Relaxed surfaces of AgGa5S8 (P-4)

Miller indices refer to the conventional cell with roughly a = 5.4 Å, c = 10.7 Å. A slab's termination, or an adsorbate's site, needn't be the most stable one. Unless it was free, the lattice is the bulk crystal's, which may come from another functional.

A (102) slab (3 Ag, 15 Ga and 24 S atoms), relaxed in r2SCAN with the first 14 atoms held:
42
Lattice="5.3819 0 0 0 14.9475 0 0 0 24.0265" pbc="T T F"
S 3.892 1.32 10.934
Ag 0 3.321 11.016
S 3.998 5.398 11.024
S 4.049 8.919 10.994
Ga 0 10.795 11.016
S 4.046 12.668 11.04
Ga 0 14.632 11.121
S 1.49 14.385 12.748
Ga 2.691 5.019 12.779
Ga 2.691 1.383 12.883
S 1.333 6.966 12.875
Ga 2.691 8.857 12.883
S 1.335 10.749 12.889
S 1.384 3.251 13.092
S 4.476 1.604 6.687
S 3.892 9.441 7.141
S 4.012 5.151 7.227
S 3.8 12.927 7.218
Ag 5.087 7.396 7.541
Ga 4.966 14.702 7.717
Ga 5.225 3.383 7.766
Ga 2.737 8.943 8.855
S 1.616 3.303 9.056
Ga 2.705 5.331 9.103
S 1.287 10.841 9.139
Ga 2.677 12.664 9.117
S 1.31 14.644 9.211
S 1.428 7.166 9.301
S 4.04 12.535 14.585
S 4.091 1.447 14.713
S 4.072 5.023 14.679
Ga 0.028 6.958 14.782
Ga 5.345 10.675 14.799
S 3.99 8.798 14.85
Ag 0.33 14.425 14.993
Ga 2.373 12.559 16.027
Ga 2.322 4.918 16.137
Ga 2.57 1.35 16.271
S 1.277 10.747 16.61
S 1.187 6.719 16.682
S 1.719 14.415 17.138
S 1.798 3.126 17.31

A (100) slab (4 Ag, 20 Ga and 32 S atoms), relaxed in r2SCAN with the first 22 atoms held:
56
Lattice="5.3819 0 0 0 20.743 0 0 0 25.1639" pbc="T T F"
S 3.998 1.447 11.092
S 3.998 11.818 11.092
S 1.333 3.868 11.246
S 4.046 6.503 11.249
S 1.49 8.925 11.198
S 1.333 14.24 11.246
S 4.046 16.875 11.249
S 1.49 19.296 11.198
Ag 0 0 12.582
Ga 2.691 2.448 12.582
Ga 0 5.186 12.582
Ag 0 10.371 12.582
Ga 2.691 12.819 12.582
Ga 0 15.557 12.582
S 4.049 3.868 13.917
S 1.335 6.503 13.915
S 4.049 14.24 13.917
S 1.335 16.875 13.915
S 3.892 8.925 13.966
S 3.892 19.296 13.966
S 1.384 1.447 14.072
S 1.384 11.818 14.072
S 2.049 0.791 8.099
Ag 5.348 10.702 8.063
S 4.136 14.433 8.162
S 1.799 12.104 8.292
S 3.902 4.215 8.373
S 1.222 6.501 8.489
S 3.838 8.988 8.535
S 1.353 16.369 8.522
S 4.183 18.666 8.464
Ga 0.75 14.005 9.043
Ga 3.502 16.364 9.039
Ga 3.202 2.341 9.073
Ga 2.835 20.163 9.658
Ga 2.588 5.367 9.804
Ga 0.027 7.828 9.813
Ga 2.618 10.428 9.875
Ga 0.334 17.88 9.978
Ga 5.048 7.508 15.186
Ga 2.764 0.057 15.289
Ga 2.794 15.739 15.359
Ga 5.355 18.199 15.351
Ga 2.547 9.791 15.506
Ga 4.632 3.634 16.121
Ga 1.88 5.992 16.125
Ga 2.18 12.712 16.091
S 4.029 5.997 16.642
S 1.544 19.36 16.629
S 1.199 8.295 16.7
S 4.16 16.873 16.675
S 1.48 14.587 16.791
S 3.583 1.732 16.871
S 1.246 4.062 17.002
Ag 0.034 0.331 17.101
S 3.333 11.163 17.065

A (101) slab (3 Ag, 15 Ga and 24 S atoms), relaxed in r2SCAN with the first 14 atoms held:
42
Lattice="5.3819 0 0 0 11.6847 0 0 0 27.5776" pbc="T T F"
S 1.335 2.68 12.035
S 3.998 8.698 11.977
Ga 2.691 0.885 12.633
Ag 0 6.727 12.633
S 3.892 4.805 13.195
S 1.333 10.776 13.23
Ga 2.691 8.899 13.761
Ga 0 3.315 13.895
S 4.046 1.428 14.446
S 1.384 7.325 14.623
Ga 2.691 5.487 15.022
Ga 0 11.33 15.022
S 1.49 3.601 15.516
S 4.049 9.545 15.601
S 3.996 11.589 7.102
S 1.33 4.984 7.205
Ag 5.068 9.594 7.945
S 4.016 7.359 8.325
S 1.286 1.59 8.549
Ga 2.383 3.568 8.468
Ga 2.757 11.387 8.821
Ga 0.156 5.843 8.928
S 1.468 9.787 9.706
S 4.142 3.979 9.799
Ga 2.757 7.968 10.127
Ga 5.287 2.057 10.277
S 1.5 6.151 10.715
S 4.011 0.297 10.89
S 4.05 6.084 16.827
S 1.284 0.23 16.853
Ga 2.649 10.138 17.302
Ag 0.287 4.27 17.597
S 3.967 2.357 17.892
S 1.498 8.252 17.97
Ga 5.292 0.729 18.701
Ga 2.934 6.346 18.715
Ga 5.129 8.651 19.235
S 3.947 10.59 19.204
Ga 2.317 2.817 19.286
S 1.553 4.852 19.709
S 1.263 1.215 20.392
S 4.182 7.138 20.435

A (120) slab (5 Ag, 25 Ga and 40 S atoms), relaxed in r2SCAN with the first 28 atoms held:
70
Lattice="10.3715 0 0 0 12.0344 0 0 0 27.6513" pbc="T T F"
Ga 2.448 0 11.524
Ga 0 6.017 11.524
Ga 5.186 6.017 11.524
S 1.447 4.311 12.014
S 6.503 4.197 12.133
S 3.868 10.222 12.112
S 8.925 10.342 12.225
Ag 0 2.407 12.728
Ga 5.186 2.407 12.728
Ga 7.924 8.424 12.728
S 8.925 6.506 13.231
S 6.503 0.616 13.323
S 3.868 6.626 13.344
S 1.447 0.503 13.442
Ga 2.448 4.814 13.931
Ga 0 10.831 13.931
Ga 5.186 10.831 13.931
S 1.447 9.125 14.421
S 3.868 3.002 14.518
S 6.503 9.011 14.54
S 8.925 3.121 14.632
Ga 7.924 1.203 15.135
Ag 0 7.221 15.135
Ga 5.186 7.221 15.135
S 8.925 11.32 15.638
S 6.503 5.43 15.729
S 1.447 5.316 15.849
S 3.868 11.44 15.751
S 2.033 6.287 7.124
S 1.332 2.818 8.011
Ag 10.283 5.65 8.025
S 6.365 2.893 8.498
S 3.841 9.299 8.48
Ga 2.473 4.588 8.554
Ga 2.747 7.484 8.999
S 4.222 5.664 9.477
S 6.606 11.215 9.48
S 1.459 11.714 9.534
Ga 5.679 1.112 9.579
Ga 0.413 1.65 9.675
S 8.803 5.534 9.828
Ga 7.709 3.606 10.163
Ga 5.129 9.689 10.253
Ag 0.219 9.836 10.526
S 1.328 7.698 10.747
S 8.897 1.741 10.757
S 3.91 1.78 10.921
S 6.455 7.866 10.926
Ga 2.47 9.669 16.316
Ga 5.174 3.65 16.374
Ga 10.269 3.702 16.429
S 1.077 1.807 16.92
S 6.514 1.806 16.909
S 3.885 7.853 16.905
S 8.736 7.925 16.892
Ga 5.118 0.104 17.616
Ga 7.798 5.988 17.721
Ag 10.077 12.013 18.045
Ga 2.822 2.294 18.14
S 3.941 4.177 18.127
S 9.139 4.332 18.26
Ga 5.669 8.332 18.289
S 1.411 10.021 18.276
Ga 9.933 8.817 18.502
S 6.373 10.406 18.492
S 3.69 0.588 19.224
S 6.35 6.591 19.357
S 8.635 0.917 19.843
Ga 8.297 10.896 19.909
S 9.115 8.973 20.552
